Relaxed surfaces of NiCu2 (Immm)

Miller indices refer to the conventional cell with roughly a = 2.5 Å, b = 7.5 Å, c = 3.5 Å. A slab's termination, or an adsorbate's site, needn't be the most stable one. Unless it was free, the lattice is the bulk crystal's, which may come from another functional.

A (101) slab (8 Cu and 4 Ni atoms), relaxed in RPBE:
12
Lattice="4.4394 0 0 -2.2195 3.8448 0 0 0 20.4138" pbc="T T F"
Ni 0.019 0.033 7.143
Cu 2.222 1.292 7.062
Cu 0.008 2.571 7.062
Ni 0.737 1.277 9.152
Cu 2.947 2.558 9.168
Cu 0.742 3.831 9.168
Cu 1.471 0.002 11.246
Cu -0.734 1.275 11.246
Ni 1.476 2.556 11.262
Ni 2.194 3.8 13.271
Cu 2.205 1.262 13.352
Cu -0.009 2.541 13.352

A (101) slab with H added as an adsorbate (24 Cu, 1 H and 12 Ni atoms), relaxed in RPBE with the first 18 atoms held:
37
Lattice="-6.659 3.8448 0 -0.0003 -7.6895 0 0 0 20.4138" pbc="T T F"
Cu -2.217 -6.397 5.812
Cu -4.432 -5.119 5.812
Cu -4.437 -2.553 5.812
Cu -6.651 -1.274 5.812
Cu -2.212 -1.274 5.812
Cu -6.656 1.292 5.812
Ni -6.64 -3.812 5.893
Ni -2.201 -3.812 5.893
Ni -4.42 0.033 5.893
Cu -1.493 -5.131 7.918
Cu -3.698 -3.858 7.918
Ni -5.922 -2.568 7.902
Ni -1.482 -2.568 7.902
Cu -3.712 -1.286 7.918
Cu -5.917 -0.013 7.918
Cu -1.478 -0.013 7.918
Ni -3.702 1.277 7.902
Cu -5.932 2.558 7.918
Cu -0.735 -6.418 9.997
Ni -2.967 -5.139 10.006
Cu -5.191 -3.846 9.997
Cu -0.749 -3.84 10.004
Cu -2.951 -2.569 10.004
Ni -5.189 -1.298 10.009
Ni -0.747 -1.293 9.991
Cu -2.97 -0.004 9.999
Cu -5.178 1.271 9.999
Ni -2.26 -3.915 12.012
Ni -4.474 -0.06 12.009
Ni -0.034 -0.059 12.047
Cu -0.013 -5.155 12.098
Cu -4.458 -2.588 12.098
Cu -0.016 -2.598 12.133
Cu -2.242 -1.312 12.133
Cu -2.246 1.264 12.097
Cu -4.441 2.531 12.097
H -0.692 -1.198 13.002

A (101) slab with H added as an adsorbate (24 Cu, 1 H and 12 Ni atoms), relaxed in RPBE with the first 18 atoms held:
37
Lattice="-6.659 3.8448 0 -0.0003 -7.6895 0 0 0 20.4138" pbc="T T F"
Cu -2.217 -6.397 5.812
Cu -4.432 -5.119 5.812
Cu -4.437 -2.553 5.812
Cu -6.651 -1.274 5.812
Cu -2.212 -1.274 5.812
Cu -6.656 1.292 5.812
Ni -6.64 -3.812 5.893
Ni -2.201 -3.812 5.893
Ni -4.42 0.033 5.893
Cu -1.493 -5.131 7.918
Cu -3.698 -3.858 7.918
Ni -5.922 -2.568 7.902
Ni -1.482 -2.568 7.902
Cu -3.712 -1.286 7.918
Cu -5.917 -0.013 7.918
Cu -1.478 -0.013 7.918
Ni -3.702 1.277 7.902
Cu -5.932 2.558 7.918
Cu -0.732 -6.414 9.982
Ni -2.961 -5.133 10.015
Cu -5.192 -3.839 10
Cu -0.747 -3.849 10.006
Cu -2.955 -2.566 9.995
Ni -5.185 -1.283 10.011
Ni -0.742 -1.292 10.009
Cu -2.963 0.009 10.001
Cu -5.173 1.28 9.991
Ni -2.257 -3.857 12.017
Ni -4.469 -0.024 12.009
Cu -0.004 -5.142 12.146
Cu -4.444 -2.568 12.103
Cu -0.014 -2.571 12.092
Cu -2.236 -1.299 12.095
Ni -0.036 -0.014 12.054
Cu -2.235 1.284 12.138
Cu -4.452 2.552 12.092
H -0.681 -6.542 13.014

A (101) slab with H added as an adsorbate (24 Cu, 1 H and 12 Ni atoms), relaxed in RPBE with the first 18 atoms held:
37
Lattice="-6.659 3.8448 0 -0.0003 -7.6895 0 0 0 20.4138" pbc="T T F"
Cu -2.217 -6.397 5.812
Cu -4.432 -5.119 5.812
Cu -4.437 -2.553 5.812
Cu -6.651 -1.274 5.812
Cu -2.212 -1.274 5.812
Cu -6.656 1.292 5.812
Ni -6.64 -3.812 5.893
Ni -2.201 -3.812 5.893
Ni -4.42 0.033 5.893
Cu -1.493 -5.131 7.918
Cu -3.698 -3.858 7.918
Ni -5.922 -2.568 7.902
Ni -1.482 -2.568 7.902
Cu -3.712 -1.286 7.918
Cu -5.917 -0.013 7.918
Cu -1.478 -0.013 7.918
Ni -3.702 1.277 7.902
Cu -5.932 2.558 7.918
Cu -0.741 -6.411 10.011
Ni -2.959 -5.125 9.999
Cu -5.181 -3.847 10.011
Cu -0.742 -3.839 9.99
Cu -2.954 -2.562 9.99
Ni -5.182 -1.287 10.019
Ni -0.74 -1.281 10.006
Cu -2.968 0.009 9.994
Cu -5.167 1.279 9.994
Ni -2.235 -3.871 11.999
Ni -0.02 -0.035 12.019
Cu -0.007 -5.144 12.096
Cu -4.452 -2.578 12.096
Cu -0.022 -2.576 12.093
Cu -2.22 -1.307 12.093
Ni -4.454 -0.025 12.05
Cu -2.232 1.263 12.151
Cu -4.449 2.543 12.151
H -3.787 1.13 13.017

A (101) slab with OH added as an adsorbate (24 Cu, 1 H, 12 Ni and 1 O atoms), relaxed in RPBE with the first 18 atoms held:
38
Lattice="-6.659 3.8448 0 -0.0003 -7.6895 0 0 0 20.4138" pbc="T T F"
Cu -2.217 -6.397 5.812
Cu -4.432 -5.119 5.812
Cu -4.437 -2.553 5.812
Cu -6.651 -1.274 5.812
Cu -2.212 -1.274 5.812
Cu -6.656 1.292 5.812
Ni -6.64 -3.812 5.893
Ni -2.201 -3.812 5.893
Ni -4.42 0.033 5.893
Cu -1.493 -5.131 7.918
Cu -3.698 -3.858 7.918
Ni -5.922 -2.568 7.902
Ni -1.482 -2.568 7.902
Cu -3.712 -1.286 7.918
Cu -5.917 -0.013 7.918
Cu -1.478 -0.013 7.918
Ni -3.702 1.277 7.902
Cu -5.932 2.558 7.918
Cu -0.72 -6.411 10.015
Ni -2.958 -5.123 9.99
Cu -5.192 -3.829 10.015
Cu -0.738 -3.848 10.002
Cu -2.964 -2.563 10.002
Ni -5.183 -1.289 10.018
Ni -0.735 -1.273 10.022
Cu -2.961 0.003 9.978
Cu -5.175 1.282 9.978
Ni -2.238 -3.877 11.997
Ni -4.446 -0.011 11.985
Cu -0.011 -2.578 12.085
Cu -2.227 -1.299 12.085
Ni -0.052 -0.09 12.082
Cu -2.262 1.27 12.065
Cu -4.428 2.521 12.065
Cu -0.044 -5.078 12.162
Cu -4.375 -2.577 12.161
O -6 -2.703 13.454
H -6.074 -2.83 14.413

A (101) slab with OH added as an adsorbate (24 Cu, 1 H, 12 Ni and 1 O atoms), relaxed in RPBE with the first 18 atoms held:
38
Lattice="-6.659 3.8448 0 -0.0003 -7.6895 0 0 0 20.4138" pbc="T T F"
Cu -2.217 -6.397 5.812
Cu -4.432 -5.119 5.812
Cu -4.437 -2.553 5.812
Cu -6.651 -1.274 5.812
Cu -2.212 -1.274 5.812
Cu -6.656 1.292 5.812
Ni -6.64 -3.812 5.893
Ni -2.201 -3.812 5.893
Ni -4.42 0.033 5.893
Cu -1.493 -5.131 7.918
Cu -3.698 -3.858 7.918
Ni -5.922 -2.568 7.902
Ni -1.482 -2.568 7.902
Cu -3.712 -1.286 7.918
Cu -5.917 -0.013 7.918
Cu -1.478 -0.013 7.918
Ni -3.702 1.277 7.902
Cu -5.932 2.558 7.918
Cu -0.753 -6.41 10.021
Ni -2.953 -5.138 10.007
Cu -5.19 -3.834 9.971
Cu -0.741 -3.84 9.984
Cu -2.956 -2.567 9.979
Ni -5.178 -1.266 10.033
Ni -0.734 -1.285 9.992
Cu -2.969 0.009 10.031
Cu -5.158 1.261 10.004
Cu -4.459 -5.1 12.047
Ni -2.224 -3.879 11.991
Ni -0.001 -0.046 12.001
Cu -0.006 -5.149 12.091
Cu -4.444 -2.591 12.075
Cu -2.177 -1.358 12.057
Ni -4.468 -0.062 12.14
Cu -6.658 1.259 12.085
Cu -2.209 -6.41 12.216
O -3.426 0.496 13.677
H -3.859 1.145 14.259

A (101) slab with OH added as an adsorbate (24 Cu, 1 H, 12 Ni and 1 O atoms), relaxed in RPBE with the first 18 atoms held:
38
Lattice="-6.659 3.8448 0 -0.0003 -7.6895 0 0 0 20.4138" pbc="T T F"
Cu -2.217 -6.397 5.812
Cu -4.432 -5.119 5.812
Cu -4.437 -2.553 5.812
Cu -6.651 -1.274 5.812
Cu -2.212 -1.274 5.812
Cu -6.656 1.292 5.812
Ni -6.64 -3.812 5.893
Ni -2.201 -3.812 5.893
Ni -4.42 0.033 5.893
Cu -1.493 -5.131 7.918
Cu -3.698 -3.858 7.918
Ni -5.922 -2.568 7.902
Ni -1.482 -2.568 7.902
Cu -3.712 -1.286 7.918
Cu -5.917 -0.013 7.918
Cu -1.478 -0.013 7.918
Ni -3.702 1.277 7.902
Cu -5.932 2.558 7.918
Cu -0.733 -6.411 10.025
Ni -2.96 -5.14 10.014
Cu -0.743 -3.854 10.006
Cu -5.204 -3.838 10.004
Cu -2.952 -2.57 9.967
Ni -5.192 -1.282 10.011
Ni -0.725 -1.282 10.012
Cu -2.954 0.012 9.997
Cu -5.174 1.282 9.981
Ni -2.262 -3.842 11.997
Ni -4.463 -0.011 11.991
Cu -4.423 -2.563 12.069
Cu -0.011 -2.574 12.086
Cu -2.246 -1.315 12.059
Ni -0.016 -0.074 12.101
Cu -4.461 2.56 12.085
Cu -6.624 -1.239 12.171
Cu -2.301 1.297 12.157
O -0.686 -6.538 13.489
H -0.608 -6.672 14.447

A (031) slab (8 Cu and 4 Ni atoms), relaxed in RPBE:
12
Lattice="2.5594 0 0 1.2797 6.6626 0 0 0 20.4365" pbc="T T F"
Cu 2.559 1.506 7.08
Ni 1.28 3.696 7.141
Cu 2.559 5.893 7.077
Ni 2.559 0.003 9.134
Cu 1.28 2.22 9.198
Cu 2.559 4.445 9.179
Cu 1.28 0.743 11.239
Ni 2.559 2.96 11.303
Cu 1.28 5.18 11.258
Ni 2.559 5.929 13.295
Cu 2.559 1.457 13.356
Cu 1.28 3.733 13.36

A (031) slab with H added as an adsorbate (16 Cu, 1 H and 8 Ni atoms), relaxed in RPBE with the first 12 atoms held:
25
Lattice="5.1187 0 0 1.2797 6.6626 0 0 0 20.4365" pbc="T T F"
Cu 2.559 1.506 5.83
Cu 5.119 1.506 5.83
Cu 2.559 5.893 5.827
Cu 5.119 5.893 5.827
Ni 1.28 3.696 5.891
Ni 3.839 3.696 5.891
Ni 0 0.003 7.884
Ni 2.559 0.003 7.884
Cu 1.28 2.22 7.948
Cu 3.839 2.22 7.948
Cu 2.559 4.445 7.929
Cu 5.119 4.445 7.929
Cu 1.275 0.742 9.979
Cu 3.838 0.743 9.98
Ni 5.117 2.968 10.049
Cu 1.277 5.182 10.016
Cu 3.836 5.182 10.006
Ni 2.555 2.956 10.065
Cu 2.555 1.458 12.124
Cu 5.115 1.475 12.081
Cu 1.276 3.731 12.106
Cu 3.833 3.727 12.106
Ni 2.539 5.931 12.072
Ni 5.129 5.93 12.073
H 3.833 6.466 12.972

A (031) slab with H added as an adsorbate (16 Cu, 1 H and 8 Ni atoms), relaxed in RPBE with the first 12 atoms held:
25
Lattice="5.1187 0 0 1.2797 6.6626 0 0 0 20.4365" pbc="T T F"
Cu 2.559 1.506 5.83
Cu 5.119 1.506 5.83
Cu 2.559 5.893 5.827
Cu 5.119 5.893 5.827
Ni 1.28 3.696 5.891
Ni 3.839 3.696 5.891
Ni 0 0.003 7.884
Ni 2.559 0.003 7.884
Cu 1.28 2.22 7.948
Cu 3.839 2.22 7.948
Cu 2.559 4.445 7.929
Cu 5.119 4.445 7.929
Cu 1.279 0.74 9.985
Cu 3.834 0.742 9.986
Cu 1.277 5.184 9.998
Cu 3.836 5.18 10.013
Ni 2.553 2.966 10.053
Ni 5.119 2.961 10.055
Cu 2.552 1.462 12.089
Cu 5.118 1.469 12.098
Cu 1.275 3.744 12.127
Cu 3.834 3.717 12.098
Ni 2.569 5.929 12.074
Ni 5.099 5.932 12.072
H 1.274 5.431 12.985

A (031) slab with OH added as an adsorbate (16 Cu, 1 H, 8 Ni and 1 O atoms), relaxed in RPBE with the first 12 atoms held:
26
Lattice="5.1187 0 0 1.2797 6.6626 0 0 0 20.4365" pbc="T T F"
Cu 2.559 1.506 5.83
Cu 5.119 1.506 5.83
Cu 2.559 5.893 5.827
Cu 5.119 5.893 5.827
Ni 1.28 3.696 5.891
Ni 3.839 3.696 5.891
Ni 0 0.003 7.884
Ni 2.559 0.003 7.884
Cu 1.28 2.22 7.948
Cu 3.839 2.22 7.948
Cu 2.559 4.445 7.929
Cu 5.119 4.445 7.929
Cu 1.276 0.727 9.985
Cu 3.836 0.722 9.984
Ni 2.564 2.959 10.023
Ni 5.108 2.957 10.017
Cu 1.277 5.185 10.026
Cu 3.835 5.193 10.06
Cu 1.279 3.671 12.041
Cu 2.556 1.463 12.057
Cu 5.108 1.516 12.052
Cu 3.831 3.701 12.095
Ni 2.584 5.909 12.163
Ni 5.084 5.908 12.166
O 1.277 6.169 13.583
H 1.276 5.427 14.215

A (031) slab with OH added as an adsorbate (16 Cu, 1 H, 8 Ni and 1 O atoms), relaxed in RPBE with the first 12 atoms held:
26
Lattice="5.1187 0 0 1.2797 6.6626 0 0 0 20.4365" pbc="T T F"
Cu 2.559 1.506 5.83
Cu 5.119 1.506 5.83
Cu 2.559 5.893 5.827
Cu 5.119 5.893 5.827
Ni 1.28 3.696 5.891
Ni 3.839 3.696 5.891
Ni 0 0.003 7.884
Ni 2.559 0.003 7.884
Cu 1.28 2.22 7.948
Cu 3.839 2.22 7.948
Cu 2.559 4.445 7.929
Cu 5.119 4.445 7.929
Cu 1.28 0.721 9.982
Cu 3.831 0.717 9.981
Ni 2.561 2.955 10.028
Ni 5.112 2.963 10.007
Cu 1.277 5.181 10.034
Cu 3.834 5.192 10.066
Cu 5.106 1.499 12.019
Cu 2.556 1.451 12.075
Cu 1.278 3.651 12.052
Cu 3.832 3.69 12.082
Ni 2.582 5.917 12.179
Ni 5.084 5.915 12.181
O 1.276 5.849 13.619
H 6.394 6.661 14.159
